Relaxed surfaces of Sc3SnTe2 (Immm)

Miller indices refer to the conventional cell with roughly a = 4.2 Å, b = 5.9 Å, c = 12.5 Å. A slab's termination, or an adsorbate's site, needn't be the most stable one. Unless it was free, the lattice is the bulk crystal's, which may come from another functional.

A (103) slab (15 Sc, 5 Sn and 10 Te atoms), relaxed in r2SCAN+rVV10:
30
Lattice="5.8495 0 0 -2.9248 8.8211 0 0 0 26.8191" pbc="T T F"
Sn 0 2.979 7.324
Te 2.925 5.929 7.422
Te 0 8.807 7.373
Sc 0 0.125 7.733
Sc 2.925 2.961 7.682
Sc 0 5.796 7.715
Sc 0 2.89 10.321
Sc 2.925 0.045 10.418
Sn 0 0.034 10.509
Te 2.925 3.003 10.526
Te 0 5.891 10.52
Sc 2.925 5.991 10.496
Sc 2.925 8.807 13.346
Te 2.925 0.068 13.446
Te 0 2.97 13.373
Sc 0 5.93 13.41
Sn 2.925 5.93 13.41
Sc 2.925 3.052 13.473
Te 0 0.035 16.293
Sn 2.925 3.004 16.31
Sc 2.925 5.869 16.323
Te 0 5.968 16.299
Sc 0 2.993 16.401
Sc 2.925 0.148 16.498
Sc 0 0.077 19.137
Sc 2.925 2.913 19.086
Sc 0 6.063 19.104
Te 0 3.053 19.446
Te 2.925 5.931 19.397
Sn 2.925 0.06 19.495

A (010) slab (15 Sc, 5 Sn and 10 Te atoms), relaxed in r2SCAN+rVV10:
30
Lattice="4.1496 0 0 0 12.5008 0 0 0 26.599" pbc="T T F"
Te 2.075 2.085 7.267
Sn 2.075 6.25 7.314
Te 2.075 10.416 7.267
Sc 0 4.285 7.584
Sc 0 8.216 7.584
Sc 0 0 7.695
Sc 2.075 1.981 10.323
Sc 2.075 10.52 10.323
Sn 0 0 10.445
Te 0 4.131 10.4
Sc 2.075 6.25 10.358
Te 0 8.37 10.4
Sc 0 0 13.3
Te 2.075 2.108 13.3
Sc 0 4.266 13.3
Sn 2.075 6.25 13.3
Sc 0 8.235 13.3
Te 2.075 10.393 13.3
Sn 0 0 16.154
Te 0 4.131 16.199
Sc 2.075 6.25 16.241
Te 0 8.37 16.199
Sc 2.075 1.981 16.276
Sc 2.075 10.52 16.276
Sc 0 0 18.904
Sc 0 4.285 19.015
Sc 0 8.216 19.015
Te 2.075 2.085 19.332
Sn 2.075 6.25 19.285
Te 2.075 10.416 19.332

A (105) slab (15 Sc, 5 Sn and 10 Te atoms), relaxed in r2SCAN+rVV10:
30
Lattice="5.8495 0 0 -2.9248 12.1116 0 0 0 24.9491" pbc="T T F"
Te -0.003 7.318 7.273
Sc 2.922 7.559 7.743
Sn 2.923 10.296 8.033
Sc -0.003 10.037 8.417
Te 2.924 0.82 8.843
Sc -0.001 0.727 9.245
Te 0 3.62 9.474
Sc 2.925 3.571 9.804
Sc 0 6.499 10.121
Sn 2.925 6.421 10.301
Sc 2.924 9.292 10.846
Te -0.001 9.319 11.186
Sc 2.924 0.108 11.814
Te 2.923 12.097 11.956
Sc 0 2.897 12.475
Sn 2.925 2.897 12.475
Te 0.001 5.809 12.993
Sc 2.926 5.685 13.135
Te 2.926 8.586 13.763
Sc 0.001 8.613 14.103
Sn 0 11.484 14.648
Sc 2.925 11.407 14.829
Sc 2.925 2.223 15.145
Te 0 2.174 15.475
Sc 0.001 5.066 15.704
Te 2.925 4.974 16.107
Sc 2.928 7.868 16.532
Sn 0.002 7.61 16.916
Sc 0.003 10.346 17.206
Te 2.927 10.588 17.677

A (001) slab (9 Sc, 3 Sn and 6 Te atoms), relaxed in r2SCAN+rVV10:
18
Lattice="4.1496 0 0 0 5.8495 0 0 0 31.6324" pbc="T T F"
Te 2.075 0 7.339
Sc 2.075 2.925 7.817
Sc 0 0 9.461
Sn 0 2.925 9.637
Sc 2.075 2.925 11.613
Te 2.075 0 11.656
Te 0 2.925 13.726
Sc 0 0 13.821
Sn 2.075 0 15.816
Sc 2.075 2.925 15.816
Sc 0 0 17.812
Te 0 2.925 17.906
Te 2.075 0 19.977
Sc 2.075 2.925 20.02
Sn 0 2.925 21.995
Sc 0 0 22.172
Sc 2.075 2.925 23.815
Te 2.075 0 24.293

A (101) slab (12 Sc, 4 Sn and 8 Te atoms), relaxed in r2SCAN+rVV10:
24
Lattice="5.8495 0 0 -2.9248 6.5858 0 0 0 29.411" pbc="T T F"
Te 0 1.291 7.36
Sc 2.925 1.13 7.804
Sn 0 5.139 8.642
Sc 2.925 5.444 8.958
Sc 0 2.669 10.05
Te 2.925 2.687 10.145
Sc 0 6.491 11.328
Te 0 0.072 11.531
Sn 0 3.951 12.667
Sc 2.925 3.972 12.772
Te 2.925 1.288 14.007
Sc 0 1.491 14.15
Sc 0 5.144 15.261
Te 2.925 5.347 15.404
Sc 2.925 2.663 16.639
Sn 0 2.684 16.744
Te 0 6.562 17.88
Sc 0 0.143 18.083
Te 2.925 3.948 19.266
Sc 0 3.966 19.361
Sc 2.925 1.191 20.453
Sn 0 1.496 20.769
Sc 2.925 5.505 21.607
Te 0 5.344 22.051
